Relaxed structures from a DFT study of Ge on Zr's site next to N on O's site in ZrO2 (P21/c); on the O site with 4 Zr at 2.15 to 2.27 Å

They can include metastable forms, forms that only their symmetry keeps from distorting, and reference structures, such as a clean host or a free molecule. Many lattices were held, and may come from another functional. Learned potentials proposed many of the starting structures, and made any amorphous part.

A supercell with the defect (1 Ge, 1 N, 95 O and 47 Zr atoms, charge -1), relaxed in r2SCAN:
144
Lattice="-4.2917 -10.4497 -5.2508 4.2917 -10.4497 5.2508 -11.1685 5.2249 5.2802" pbc="T T T"
Zr -3.421 -10.296 -3.788
O -4.964 -9.115 -2.747
O -4.471 -6.571 -2.513
O -4.507 -11.783 -2.444
O -2.614 -14.779 -1.823
O -7.779 -9.552 -1.811
O -2.627 -9.571 -1.833
O -2.615 -4.319 -1.82
Zr -6.065 -10.668 -1.495
Zr -6.041 -5.454 -1.528
Zr -3.815 -13.289 -1.086
Zr -8.968 -8.057 -1.08
Zr -3.811 -8.076 -1.124
O -2.136 -17.393 -0.804
O -7.262 -12.159 -0.766
O -2.088 -12.183 -0.794
O -12.375 -6.973 -0.788
O -2.099 -6.954 -0.813
O -7.25 -6.938 -0.778
N -0.319 -19.886 -0.255
O -5.386 -14.407 -0.104
O -0.218 -14.417 -0.113
O -10.525 -9.188 -0.097
O -5.389 -9.175 -0.107
O -0.245 -9.18 -0.131
O -10.547 -3.963 -0.097
O -0.249 -3.999 -0.109
O -5.362 -3.934 -0.137
O -10.054 -6.503 0.147
O -4.912 -6.483 0.118
O -4.921 -11.724 0.157
O -3.042 -13.961 0.814
O -8.191 -8.738 0.822
O -3.058 -8.732 0.803
O -13.426 -3.509 0.819
O -8.194 -3.523 0.805
O -3.027 -3.478 0.763
Zr -1.333 -18.129 1.072
Zr -6.503 -12.851 1.13
Zr -1.33 -12.845 1.114
Zr -11.64 -7.635 1.127
Zr -6.48 -7.614 1.117
Zr -1.347 -7.61 1.095
Zr -11.69 -2.406 1.103
Zr -6.489 -2.389 1.109
Zr -1.29 -2.374 1.135
Zr -4.236 -15.466 1.542
Zr 0.903 -15.463 1.517
Zr -4.256 -10.231 1.541
Zr 0.884 -10.211 1.505
Zr -9.411 -5.009 1.545
Zr -4.239 -4.981 1.501
Zr 0.918 -5.004 1.514
Zr -4.25 0.216 1.54
Zr -9.405 -10.23 1.556
O -2.519 -16.587 1.827
O -2.525 -11.342 1.833
O -12.802 -6.119 1.842
O -2.532 -6.098 1.811
O -7.689 -0.891 1.824
O -7.69 -11.344 1.863
O -7.702 -6.147 1.871
O -2.541 -0.897 1.861
O -5.803 -14.334 2.526
O -0.655 -14.325 2.512
O -10.965 -9.109 2.544
O -5.82 -9.104 2.53
O -0.674 -9.102 2.489
O -10.984 -3.887 2.521
O -5.815 -3.884 2.492
O -0.653 -3.878 2.524
O -5.827 1.342 2.522
O -0.178 -11.784 2.75
O -5.341 -6.559 2.749
O -0.219 -6.557 2.749
O -5.329 -17.022 2.763
O -10.503 -11.769 2.769
O -5.351 -11.791 2.776
O -10.483 -6.568 2.79
O -10.515 -1.349 2.762
O -5.358 -1.341 2.755
O -8.606 -14.786 3.432
O -3.468 -14.785 3.435
O -3.484 -9.56 3.441
O 1.564 -9.554 3.449
O -8.63 -4.314 3.428
O -3.472 -4.304 3.402
O -8.648 0.884 3.433
O -8.621 -9.525 3.471
Zr -6.918 -15.909 3.745
Zr -1.767 -10.668 3.739
Zr -12.086 -5.444 3.74
Zr -6.918 -5.442 3.745
Zr -1.78 -5.43 3.733
Zr -6.937 -0.208 3.742
Zr -12.069 -10.686 3.757
Zr -6.936 -10.69 3.774
Ge 3.052 -10.521 3.783
Zr -12.064 -0.222 3.762
Zr -9.903 -13.374 4.135
Zr 0.512 -13.258 4.145
Zr -4.683 -13.29 4.165
Zr -4.692 -8.057 4.165
Zr -9.818 -8.042 4.202
Zr 0.421 -8.009 4.17
Zr -9.839 -2.831 4.16
Zr -4.682 -2.83 4.162
Zr -9.864 2.429 4.175
O -2.965 -6.944 4.447
O -8.135 -12.184 4.473
O -2.961 -12.172 4.455
O 2.273 -12.032 4.487
O -8.121 -1.719 4.454
O -8.157 -6.857 4.585
O -1.128 -9.177 5.135
O -6.246 -3.956 5.109
O -6.268 -9.171 5.173
O -10.953 -11.761 5.389
O -5.789 -11.73 5.396
O -0.619 -11.713 5.373
O -10.927 -6.488 5.421
O -5.777 -6.499 5.371
O -0.638 -6.491 5.382
O -10.926 -1.291 5.4
O -5.775 -1.267 5.387
O -10.768 3.709 5.592
O -3.906 -3.52 6.048
O -9.084 -8.668 6.142
O -3.923 -8.726 6.063
O 1.193 -8.713 6.065
O -9.07 -3.518 6.068
O -8.999 1.637 6.061
Zr -2.211 -7.619 6.373
Zr -7.341 -2.386 6.365
Zr -7.327 -7.573 6.454
Zr -5.125 -10.227 6.8
Zr -5.137 -5.024 6.81
O -8.554 -11.333 7.09
O -3.361 -6.103 7.079
O -8.562 -0.926 7.12
O -8.455 -5.987 7.312
O -6.626 -3.82 7.686
O -6.712 -9.121 7.794
O -6.103 -6.608 7.987
